Relaxed structures: Os(0001) on HfN(001) (rock salt structure)

The metal film is strained to fit the substrate, and the learned potential PET-MAD placed it. DFT then relaxed the substrate's upper half and the film's two nearest planes, with the rest of the film rigid.

The substrate's slab alone (28 Hf and 28 N atoms), relaxed in r2SCAN+rVV10:
56
Lattice="3.1926 3.1926 0 -12.7705 9.5779 0 0 0 27.2154" pbc="T T F"
N -1.596 1.596 5.5
N 1.596 1.596 5.5
N -4.789 4.788 5.5
N -1.596 4.788 5.5
N -7.982 7.981 5.5
N -4.789 7.981 5.5
N -7.982 11.174 5.5
Hf 0 0 5.663
Hf -3.193 3.192 5.663
Hf 0 3.192 5.663
Hf -6.385 6.385 5.663
Hf -3.192 6.385 5.663
Hf -9.578 9.578 5.663
Hf -6.385 9.577 5.663
N 0 0 7.816
Hf -1.596 1.596 7.816
Hf 1.596 1.596 7.816
N -3.193 3.193 7.816
N 0 3.193 7.816
Hf -4.789 4.789 7.816
Hf -1.596 4.789 7.816
N -6.385 6.385 7.816
N -3.193 6.385 7.816
Hf -7.982 7.981 7.816
Hf -4.789 7.981 7.816
N -9.578 9.578 7.816
N -6.385 9.578 7.816
Hf -7.982 11.174 7.816
Hf 0 0 10.058
N -1.596 1.596 10.099
N 1.596 1.596 10.099
Hf -3.193 3.192 10.058
Hf 0 3.193 10.058
N -4.789 4.789 10.099
N -1.596 4.789 10.099
Hf -6.385 6.385 10.058
Hf -3.193 6.385 10.058
N -7.981 7.981 10.099
N -4.789 7.981 10.099
Hf -9.578 9.578 10.058
Hf -6.385 9.578 10.058
N -7.981 11.174 10.099
Hf -1.596 1.596 12.238
Hf 1.597 1.596 12.238
Hf -4.789 4.789 12.238
Hf -1.596 4.789 12.238
Hf -7.981 7.981 12.238
Hf -4.788 7.981 12.238
Hf -7.981 11.174 12.238
N 0 0 12.388
N -3.192 3.192 12.388
N 0 3.192 12.388
N -6.385 6.385 12.388
N -3.192 6.385 12.388
N -9.578 9.578 12.388
N -6.385 9.578 12.388

The strained film alone (44 Os atoms), relaxed in r2SCAN+rVV10:
44
Lattice="3.1926 3.1926 0 -12.7705 9.5779 0 0 0 27.2154" pbc="T T F"
Os -0.536 2.079 14.487
Os 2.076 2.659 14.487
Os -2.567 4.111 14.487
Os 0.045 4.691 14.487
Os -7.211 5.562 14.487
Os -4.599 6.142 14.487
Os -1.987 6.723 14.487
Os -9.243 7.593 14.487
Os -6.631 8.174 14.487
Os -11.275 9.625 14.487
Os -8.662 10.206 14.487
Os 0.988 1.572 16.569
Os -3.656 3.023 16.569
Os -1.044 3.603 16.569
Os 1.568 4.184 16.569
Os -5.687 5.054 16.569
Os -3.075 5.635 16.569
Os -7.719 7.086 16.57
Os -5.107 7.666 16.569
Os -9.751 9.118 16.569
Os -7.139 9.698 16.569
Os -9.17 11.73 16.569
Os -0.531 2.081 18.713
Os 2.081 2.662 18.713
Os -2.563 4.113 18.713
Os 0.049 4.693 18.713
Os -7.207 5.564 18.713
Os -4.595 6.145 18.713
Os -1.982 6.725 18.713
Os -9.238 7.596 18.713
Os -6.626 8.176 18.713
Os -11.27 9.627 18.713
Os -8.658 10.208 18.713
Os 1.017 1.597 20.868
Os -3.627 3.049 20.868
Os -1.015 3.629 20.868
Os 1.597 4.21 20.868
Os -5.659 5.08 20.868
Os -3.047 5.661 20.868
Os -7.69 7.112 20.868
Os -5.078 7.692 20.868
Os -9.722 9.144 20.868
Os -7.11 9.724 20.868
Os -9.142 11.756 20.868
